Relaxed structures: P42/mnm RuO2(101) on F-43m AlAs(100)

4 cells of RuO2(101) on 6 of AlAs(100), with [10-1] along [001]; the film is strained by +4.1% and −4.9% in the plane and +0.7% along its normal. The learned potential PET-MAD placed the film on the substrate, for up to three pairs of terminations. DFT then relaxed up to 6 Å on each side of the interface, with the rest of the substrate held and the rest of the film rigid, and the same atoms of each slab alone.

The interface (42 Al, 42 As, 80 O and 40 Ru atoms), relaxed in r2SCAN+rVV10:
204
Lattice="4.0073 4.0073 0 -12.0219 12.0219 0 0 0 46.08" pbc="T T F"
As -2.001 3.984 6.909
As -6.008 7.992 6.909
As -10.015 11.999 6.909
Al -3.483 4.006 8.701
Al -0.526 4.009 8.706
Al -7.49 8.014 8.701
Al -4.533 8.017 8.706
Al -11.498 12.021 8.701
Al -8.54 12.024 8.706
As 0.004 2.005 10.018
As -4.003 6.012 10.018
As 0 6.012 10.02
As -8.011 10.02 10.018
As -4.007 10.019 10.02
As -8.015 14.026 10.02
Al 2.004 2.027 11.449
Al -2.004 6.035 11.449
Al 2.005 5.987 11.447
Al -6.011 10.042 11.449
Al -2.003 9.994 11.447
Al -6.01 14.001 11.447
As -2.004 4.007 12.858
As 2.004 4.007 12.858
As -6.011 8.015 12.858
As -2.004 8.015 12.858
As -10.018 12.022 12.858
As -6.011 12.022 12.858
Al 0 0 14.275
Al -4.007 4.007 14.275
Al 0 4.007 14.275
Al -8.015 8.015 14.275
Al -4.007 8.015 14.275
Al -8.015 12.022 14.275
As 0 2.004 15.692
As -4.007 6.011 15.692
As 0 6.011 15.692
As -8.015 10.018 15.692
As -4.007 10.018 15.692
As -8.015 14.026 15.692
Al -2.004 2.004 17.108
Al 2.004 2.004 17.108
Al -6.011 6.011 17.108
Al -2.004 6.011 17.108
Al -10.018 10.018 17.108
Al -6.011 10.018 17.108
As -2.004 4.007 18.525
As 2.004 4.007 18.525
As -6.011 8.015 18.525
As -2.004 8.015 18.525
As -10.018 12.022 18.525
As -6.011 12.022 18.525
Al 0 0 19.942
Al -4.007 4.007 19.942
Al 0 4.007 19.942
Al -8.015 8.015 19.942
Al -4.007 8.015 19.942
Al -8.015 12.022 19.942
As 0.015 1.989 21.316
As -3.974 6.002 21.341
As 0.038 6.017 21.357
As -4 10.033 21.388
As -8.05 10.061 21.403
As -8.055 14.046 21.358
Al 1.95 1.949 22.82
Al -1.94 1.951 22.771
Al -5.959 5.969 22.762
Al -1.968 6.021 22.759
Al -6.023 10.141 22.803
Al -10.093 10.29 22.823
As -5.865 8.043 24.03
As -1.781 4.001 24.092
As 2.013 3.941 24.196
As -6.22 12.255 24.162
As -2 7.983 24.298
As -10.318 12.162 24.436
Al -3.828 4.082 25.37
Al -4.23 8.882 25.62
Al -8.2 12.481 25.611
As -8.625 9.334 25.702
Al -3.307 11.225 25.749
Al 0.235 3.814 25.928
As -1.588 2.168 26.286
As -3.503 6.327 26.273
Al -8.829 15.155 26.32
O 1.433 2.909 27.021
O -3.683 3.711 27.09
O -1.93 6.005 27.136
O -0.562 0.725 27.191
O -9.605 9.655 27.213
O -7.855 11.875 27.207
O -6.562 6.749 27.258
O -4.876 8.998 27.261
Ru -1.78 4.087 27.976
Ru -7.443 13.715 27.957
Ru 1.56 4.789 28.12
Ru -4.762 7.184 28.072
Ru -1.386 7.723 28.146
Ru -10.81 13.157 28.128
Ru -7.827 10.147 28.159
Ru -4.391 10.725 28.173
O -0.171 4.695 28.873
O -4.85 5.42 28.906
O -3.105 7.702 28.934
O -7.882 8.432 28.948
O -6.129 10.697 28.925
O -10.901 11.412 28.853
O -9.112 13.675 28.887
O -1.909 2.44 28.964
O 0.657 1.926 29.81
O -2.388 4.97 29.81
O -0.604 7.199 29.836
O -8.383 10.962 29.846
O -6.619 13.204 29.839
O 2.367 4.17 29.854
O -5.382 7.923 29.894
O -3.605 10.201 29.88
Ru -0.645 5.422 30.643
Ru -10.16 10.932 30.634
Ru -1.138 1.931 30.669
Ru 2.401 2.413 30.654
Ru -4.11 4.94 30.66
Ru -7.123 7.941 30.689
Ru -3.625 8.432 30.679
Ru -6.636 11.47 30.667
O -0.613 3.678 31.461
O 1.119 5.945 31.474
O -3.606 6.681 31.481
O -1.869 8.962 31.471
O -6.615 9.701 31.477
O -4.889 11.969 31.479
O -9.622 12.688 31.462
O -7.89 14.968 31.462
O -0.404 1.438 32.431
O 1.896 3.14 32.431
O -3.405 4.444 32.436
O -1.114 6.151 32.431
O -9.428 10.457 32.425
O -7.124 12.175 32.442
O -6.42 7.453 32.458
O -4.116 9.155 32.451
Ru 0.133 3.184 33.236
Ru 3.64 3.685 33.238
Ru -2.872 6.189 33.236
Ru 0.634 6.691 33.238
Ru -5.878 9.195 33.236
Ru -2.371 9.696 33.238
Ru -8.883 12.2 33.236
Ru -5.377 12.701 33.238
O -1.637 3.285 34.01
O 0.739 4.929 34.012
O -4.642 6.29 34.01
O -2.267 7.934 34.012
O -7.648 9.296 34.01
O -5.272 10.94 34.012
O -10.653 12.301 34.01
O -8.278 13.945 34.012
O 0.86 2.716 35.003
O 3.173 4.413 35.006
O -2.146 5.722 35.003
O 0.167 7.418 35.006
O -5.151 8.727 35.003
O -2.838 10.424 35.006
O -8.157 11.733 35.003
O -5.844 13.429 35.006
Ru 0.882 0.966 35.812
Ru -2.124 3.971 35.812
Ru 1.421 4.435 35.809
Ru -5.129 6.977 35.812
Ru -1.584 7.44 35.809
Ru -8.135 9.982 35.812
Ru -4.59 10.445 35.809
Ru -7.595 13.451 35.809
O -2.088 2.189 36.592
O -0.359 4.469 36.59
O -5.094 5.194 36.592
O -3.365 7.474 36.59
O -8.099 8.2 36.592
O -6.37 10.48 36.59
O -11.105 11.205 36.592
O -9.376 13.485 36.59
O 0.372 1.699 37.568
O 2.154 3.922 37.566
O -2.634 4.704 37.568
O -0.851 6.928 37.566
O -5.639 7.71 37.568
O -3.857 9.933 37.566
O -8.645 10.715 37.568
O -6.862 12.939 37.566
Ru -1.432 1.788 38.349
Ru -4.438 4.793 38.349
Ru -0.758 5.123 38.349
Ru -7.443 7.799 38.349
Ru -3.763 8.128 38.349
Ru -10.448 10.804 38.349
Ru -6.769 11.134 38.349
Ru -9.774 14.139 38.349
O -0.946 3.434 39.103
O 0.883 5.61 39.106
O -3.952 6.439 39.103
O -2.123 8.615 39.106
O -6.957 9.445 39.103
O -5.128 11.621 39.106
O -9.963 12.45 39.103
O -8.134 14.626 39.106

The strained slab of P42/mnm RuO2(101) alone (80 O and 40 Ru atoms), relaxed in r2SCAN+rVV10:
120
Lattice="4.0073 4.0073 0 -12.0219 12.0219 0 0 0 25.6" pbc="T T F"
O -0.635 0.847 6.938
O 1.201 3.018 6.937
O -3.641 3.852 6.937
O -1.805 6.024 6.937
O -6.646 6.858 6.937
O -4.811 9.029 6.937
O -9.652 9.863 6.937
O -7.816 12.034 6.936
Ru 0.997 1.339 7.699
Ru -2.009 4.344 7.699
Ru 1.693 4.649 7.699
Ru -5.014 7.35 7.699
Ru -1.312 7.655 7.699
Ru -8.02 10.355 7.699
Ru -4.318 10.66 7.699
Ru -7.324 13.666 7.699
O -1.907 2.537 8.472
O -0.115 4.751 8.473
O -4.913 5.542 8.473
O -3.12 7.757 8.473
O -7.918 8.548 8.473
O -6.125 10.762 8.473
O -10.925 11.553 8.473
O -9.131 13.769 8.472
O 0.624 2.022 9.449
O 2.376 4.278 9.449
O -2.381 5.027 9.449
O -0.63 7.283 9.449
O -5.386 8.033 9.449
O -3.635 10.289 9.449
O -8.392 11.038 9.449
O -6.64 13.294 9.449
Ru -1.151 2.031 10.227
Ru 2.385 2.502 10.227
Ru -4.157 5.036 10.227
Ru -0.621 5.507 10.227
Ru -7.162 8.042 10.227
Ru -3.626 8.513 10.227
Ru -10.168 11.047 10.227
Ru -6.632 11.518 10.227
O -0.614 3.764 11.041
O 1.113 6.044 11.042
O -3.62 6.769 11.042
O -1.893 9.05 11.042
O -6.625 9.775 11.042
O -4.898 12.055 11.042
O -9.631 12.78 11.042
O -7.904 15.061 11.042
O -0.428 1.53 12.008
O 1.884 3.226 12.008
O -3.433 4.536 12.008
O -1.121 6.231 12.008
O -6.439 7.541 12.008
O -4.127 9.237 12.008
O -9.444 10.547 12.008
O -7.132 12.242 12.008
Ru 0.122 3.273 12.806
Ru 3.629 3.774 12.807
Ru -2.883 6.279 12.806
Ru 0.623 6.78 12.807
Ru -5.889 9.284 12.806
Ru -2.382 9.785 12.807
Ru -8.894 12.29 12.806
Ru -5.388 12.791 12.807
O -1.648 3.374 13.579
O 0.728 5.019 13.581
O -4.653 6.38 13.579
O -2.278 8.024 13.581
O -7.659 9.385 13.579
O -5.283 11.029 13.581
O -10.664 12.391 13.579
O -8.289 14.035 13.581
O 0.849 2.806 14.573
O 3.162 4.502 14.576
O -2.157 5.811 14.573
O 0.156 7.508 14.576
O -5.162 8.817 14.573
O -2.849 10.513 14.576
O -8.168 11.822 14.573
O -5.855 13.519 14.576
Ru 0.871 1.055 15.381
Ru -2.135 4.061 15.381
Ru 1.41 4.524 15.379
Ru -5.14 7.066 15.381
Ru -1.595 7.529 15.379
Ru -8.146 10.072 15.381
Ru -4.601 10.535 15.379
Ru -7.606 13.54 15.379
O -2.099 2.278 16.161
O -0.37 4.558 16.16
O -5.105 5.284 16.161
O -3.376 7.564 16.16
O -8.11 8.289 16.161
O -6.381 10.569 16.16
O -11.116 11.295 16.161
O -9.387 13.575 16.16
O 0.361 1.788 17.137
O 2.143 4.012 17.136
O -2.645 4.794 17.137
O -0.862 7.017 17.136
O -5.65 7.799 17.137
O -3.868 10.023 17.136
O -8.656 10.805 17.137
O -6.873 13.028 17.136
Ru -1.443 1.877 17.919
Ru -4.448 4.883 17.919
Ru -0.769 5.212 17.919
Ru -7.454 7.888 17.919
Ru -3.774 8.218 17.919
Ru -10.46 10.894 17.919
Ru -6.78 11.223 17.919
Ru -9.785 14.229 17.919
O -0.957 3.523 18.672
O 0.872 5.699 18.676
O -3.963 6.529 18.672
O -2.134 8.705 18.676
O -6.968 9.534 18.672
O -5.139 11.71 18.676
O -9.974 12.54 18.672
O -8.145 14.716 18.676

The interface (42 Al, 42 As, 80 O and 40 Ru atoms), relaxed in r2SCAN+rVV10:
204
Lattice="4.0073 4.0073 0 -12.0219 12.0219 0 0 0 44.8" pbc="T T F"
As -2.002 3.728 6.863
As 2.004 4.293 6.865
As -6.01 7.735 6.863
As -2.003 8.3 6.865
As -10.017 11.743 6.863
As -6.011 12.307 6.865
Al 2.007 2.007 7.042
Al -2.001 6.014 7.042
Al -6.008 10.021 7.042
Al -4.006 4.005 8.335
Al 0 4.005 8.335
Al -8.013 8.013 8.335
Al -4.008 8.012 8.335
Al -12.02 12.02 8.335
Al -8.015 12.019 8.335
As 0.015 2 9.785
As -3.993 6.007 9.785
As -0.015 6.009 9.785
As -8 10.014 9.785
As -4.022 10.016 9.785
As -8.03 14.023 9.785
Al -2.004 2.004 11.198
Al 2.004 2.004 11.198
Al -6.011 6.011 11.198
Al -2.004 6.011 11.198
Al -10.018 10.018 11.198
Al -6.011 10.018 11.198
As -2.004 4.007 12.615
As 2.004 4.007 12.615
As -6.011 8.015 12.615
As -2.004 8.015 12.615
As -10.018 12.022 12.615
As -6.011 12.022 12.615
Al 0 0 14.031
Al -4.007 4.007 14.031
Al 0 4.007 14.031
Al -8.015 8.015 14.031
Al -4.007 8.015 14.031
Al -8.015 12.022 14.031
As 0 2.004 15.448
As -4.007 6.011 15.448
As 0 6.011 15.448
As -8.015 10.018 15.448
As -4.007 10.018 15.448
As -8.015 14.026 15.448
Al -2.004 2.004 16.865
Al 2.004 2.004 16.865
Al -6.011 6.011 16.865
Al -2.004 6.011 16.865
Al -10.018 10.018 16.865
Al -6.011 10.018 16.865
As -2.004 4.007 18.282
As 2.004 4.007 18.282
As -6.011 8.015 18.282
As -2.004 8.015 18.282
As -10.018 12.022 18.282
As -6.011 12.022 18.282
Al 0.002 0.007 19.687
Al -0.01 4.056 19.709
Al -0.001 7.921 19.692
Al -4.007 8.006 19.717
Al -8.023 8.103 19.689
Al -7.999 11.969 19.701
As -4.067 10.112 21.032
As -7.95 13.988 21.037
As -0.039 2.043 21.057
As -3.993 5.902 21.06
As -7.967 10.033 21.245
As -0.034 5.998 21.26
Al -6.045 6.088 22.378
Al -9.99 14.033 22.368
Al -1.95 1.977 22.631
Al -6.042 14.047 22.604
Al -2.115 5.902 22.666
Al -5.898 10.017 22.681
As -2.897 8.111 23.629
As 2.499 3.885 23.874
As -5.339 7.891 23.923
As -10.426 12.149 23.874
As -2.112 3.915 24.215
As -5.804 12.098 24.16
Al -8.148 12.158 24.423
Al 0.243 3.655 24.463
Al -2.51 8.081 26.006
O 0.524 3.189 26.113
O -7.527 7.731 26.072
O -8.329 12.245 26.139
O -2.39 6.282 26.156
O -0.767 8.449 26.217
O -5.413 9.58 26.16
O 2.22 5.54 26.282
O -6.543 14.539 26.323
Ru -3.786 10.11 26.839
Ru -1.268 3.198 26.934
Ru 2.306 3.803 26.851
Ru -4.212 6.166 26.949
Ru -10.187 12.233 26.886
Ru -6.585 12.824 26.877
Ru -7.066 9.307 26.958
Ru -0.636 6.657 27.076
O -3.547 8.107 27.543
O -9.656 14.022 27.642
O 0.046 0.266 27.656
O -0.697 4.908 27.748
O -5.941 6.362 27.699
O -8.841 9.279 27.746
O -2.962 3.253 27.782
O -6.616 11.139 27.772
O -0.462 2.732 28.679
O 1.85 4.423 28.682
O -3.464 5.793 28.692
O -1.15 7.457 28.743
O -6.403 8.814 28.702
O -4.15 10.559 28.712
O -9.467 11.804 28.669
O -7.148 13.522 28.67
Ru -8.927 13.539 29.445
Ru -0.405 0.979 29.459
Ru -3.417 4.017 29.512
Ru 0.086 4.473 29.49
Ru -6.411 7.023 29.484
Ru -2.925 7.541 29.47
Ru -9.412 10.039 29.47
Ru -5.928 10.567 29.497
O 1.341 1.543 30.264
O -1.667 4.542 30.294
O 0.627 6.245 30.288
O -4.673 7.582 30.267
O -2.368 9.278 30.278
O -7.678 10.569 30.29
O -5.394 12.298 30.299
O -8.385 15.267 30.27
O -0.891 1.705 31.247
O -8.218 13.051 31.242
O 0.806 4.022 31.271
O -3.898 4.727 31.278
O -2.225 7.038 31.25
O -6.903 7.735 31.26
O -5.208 10.048 31.261
O -9.914 10.747 31.253
Ru 0.85 2.269 32.054
Ru -2.156 5.275 32.054
Ru 1.351 5.776 32.053
Ru -5.161 8.28 32.054
Ru -1.655 8.781 32.053
Ru -8.167 11.286 32.054
Ru -4.66 11.787 32.053
Ru -7.666 14.792 32.053
O 2.586 2.871 32.826
O -2.051 3.514 32.828
O -0.419 5.877 32.826
O -5.057 6.519 32.828
O -3.425 8.882 32.826
O -8.062 9.524 32.828
O -6.431 11.888 32.826
O -11.068 12.53 32.828
O 0.383 2.997 33.823
O 2.077 5.308 33.82
O -2.623 6.003 33.823
O -0.928 8.314 33.82
O -5.628 9.008 33.823
O -3.934 11.319 33.82
O -8.634 12.014 33.823
O -6.939 14.325 33.82
Ru -1.369 3.019 34.626
Ru 2.099 3.558 34.628
Ru -4.374 6.024 34.626
Ru -0.907 6.563 34.628
Ru -7.38 9.03 34.626
Ru -3.912 9.569 34.628
Ru -10.385 12.036 34.626
Ru -6.917 12.574 34.628
O 3.864 4.055 35.407
O -0.871 4.781 35.408
O 0.858 7.061 35.407
O -3.876 7.786 35.408
O -2.147 10.066 35.407
O -6.882 10.792 35.408
O -5.153 13.072 35.407
O -9.887 13.797 35.408
O -0.636 2.507 36.383
O 1.589 4.291 36.384
O -3.641 5.513 36.383
O -1.416 7.296 36.384
O -6.647 8.518 36.383
O -4.422 10.302 36.384
O -9.652 11.523 36.383
O -7.427 13.307 36.384
Ru -0.542 0.702 37.166
Ru -3.548 3.707 37.166
Ru -0.215 4.38 37.166
Ru -6.553 6.713 37.166
Ru -3.22 7.385 37.166
Ru -9.559 9.718 37.166
Ru -6.226 10.39 37.166
Ru -9.231 13.396 37.166
O 1.098 1.189 37.923
O -1.907 4.194 37.923
O 0.271 6.026 37.919
O -4.913 7.2 37.923
O -2.734 9.031 37.919
O -7.918 10.205 37.923
O -5.74 12.037 37.919
O -8.745 15.042 37.919
